Relaxed surfaces of SrMg3Ga (P21/m)

Miller indices refer to the conventional cell with roughly a = 7.7 Å, b = 4.5 Å, c = 8.1 Å, beta = 106.4°. A slab's termination, or an adsorbate's site, needn't be the most stable one. Unless it was free, the lattice is the bulk crystal's, which may come from another functional.

A (010) slab with CO added as an adsorbate (1 C, 4 Ga, 12 Mg, 1 O and 4 Sr atoms), relaxed in r2SCAN with the first 10 atoms held:
22
Lattice="7.6112 0 0 -2.2684 7.6661 0 0 0 22.1721" pbc="T T F"
Sr 1.078 1.411 6.389
Ga 1.918 5.673 6.509
Mg 4.794 0.715 6.594
Mg 3.962 3.756 6.557
Mg -0.687 4.904 6.649
Ga 3.337 1.966 8.63
Mg 6.087 2.707 8.713
Mg 0.616 6.884 8.75
Mg 1.475 4.032 8.77
Sr 4.303 6.342 8.753
Mg 3.809 3.608 10.903
Mg 4.721 0.786 10.996
Sr 0.996 1.344 10.952
Ga 2.029 5.701 11.036
Mg -0.716 4.909 11.052
Ga 3.269 1.919 13.137
Mg 0.546 6.834 13.142
Mg 1.35 4.001 13.209
Mg 5.85 2.879 13.305
C -0.668 4.991 13.436
Sr 4.378 6.229 13.375
O 5.911 4.662 14.245

A (010) slab with CO added as an adsorbate (1 C, 4 Ga, 12 Mg, 1 O and 4 Sr atoms), relaxed in r2SCAN with the first 10 atoms held:
22
Lattice="7.6112 0 0 -2.2684 7.6661 0 0 0 22.1721" pbc="T T F"
Sr 1.078 1.411 6.389
Ga 1.918 5.673 6.509
Mg 4.794 0.715 6.594
Mg 3.962 3.756 6.557
Mg -0.687 4.904 6.649
Ga 3.337 1.966 8.63
Mg 6.087 2.707 8.713
Mg 0.616 6.884 8.75
Mg 1.475 4.032 8.77
Sr 4.303 6.342 8.753
Mg 4.74 0.753 10.887
Sr 0.973 1.379 10.906
Mg -0.721 4.903 10.85
Mg 3.86 3.634 10.983
Ga 2.02 5.675 11.004
Mg 0.365 6.779 12.903
Mg 5.956 2.959 13.093
Ga 3.343 1.662 13.155
Mg 1.476 3.93 13.279
Sr 4.242 6.22 13.343
C 3.863 3.511 13.602
O 3.15 4.369 14.345

A (010) slab (4 Ga, 12 Mg and 4 Sr atoms), relaxed in r2SCAN with the first 10 atoms held:
20
Lattice="7.6112 0 0 -2.2684 7.6661 0 0 0 22.1721" pbc="T T F"
Sr 1.078 1.411 6.389
Ga 1.918 5.673 6.509
Mg 4.794 0.715 6.594
Mg 3.962 3.756 6.557
Mg -0.687 4.904 6.649
Ga 3.337 1.966 8.63
Mg 6.087 2.707 8.713
Mg 0.616 6.884 8.75
Mg 1.475 4.032 8.77
Sr 4.303 6.342 8.753
Mg 4.74 0.779 10.929
Sr 1.054 1.325 10.921
Mg 3.872 3.625 10.903
Mg -0.732 4.949 10.961
Ga 2.012 5.684 11.043
Mg 6.047 2.746 13.046
Mg 1.397 3.908 13.143
Mg 0.574 6.941 13.09
Ga 3.431 1.986 13.178
Sr 4.281 6.244 13.286
